Relaxed surfaces of GaLaTe2 (R-3m)

Miller indices refer to the conventional cell with roughly a = 4.5 Å, c = 22.7 Å. A slab's termination, or an adsorbate's site, needn't be the most stable one. Unless it was free, the lattice is the bulk crystal's, which may come from another functional.

A (10-14) slab (5 Ga, 5 La and 10 Te atoms), relaxed in r2SCAN+rVV10:
20
Lattice="4.5146 0 0 0 9.2849 0 0 0 28.6708" pbc="T T F"
Te 0 0.165 7.855
Te 0 4.952 7.916
Ga 2.257 2.655 8.003
La 2.257 7.172 7.992
Ga 0 4.917 10.965
La 0 0.234 11.052
Te 2.257 2.533 11.073
Te 2.257 7.18 11.11
Te 0 0.151 14.265
La 2.257 2.447 14.335
Ga 2.257 7.09 14.335
Te 0 4.743 14.406
Te 2.257 2.362 17.598
La 0 4.661 17.619
Te 2.257 6.999 17.561
Ga 0 9.263 17.706
Ga 2.257 2.24 20.668
La 2.257 7.007 20.679
Te 0 4.729 20.815
Te 0 9.228 20.755

A (10-14) slab (7 Ga, 7 La and 14 Te atoms), relaxed in r2SCAN+rVV10 with the first 6 atoms held:
28
Lattice="4.5146 0 0 0 9.2849 0 0 0 35.1415" pbc="T T F"
Te 0 4.703 14.38
Te 2.257 2.387 17.526
Ga 0 0 17.571
La 0 4.642 17.571
Te 2.257 6.898 17.615
Te 0 4.582 20.762
Te 0 0.089 7.877
Te 0 4.875 7.906
Ga 2.257 2.575 7.99
La 2.257 7.093 8
Ga 0 4.838 10.959
La 0 0.144 11.07
Te 2.257 2.443 11.051
Te 2.257 7.097 11.122
Te 0 0.101 14.306
La 2.257 2.412 14.312
Ga 2.257 7.007 14.399
Ga 2.257 2.278 20.743
La 2.257 6.873 20.829
Te 0 9.183 20.835
Te 2.257 2.188 24.02
Te 2.257 6.842 24.09
La 0 9.141 24.072
Ga 0 4.447 24.183
La 2.257 2.192 27.141
Te 0 4.41 27.235
Ga 2.257 6.71 27.152
Te 0 9.196 27.264
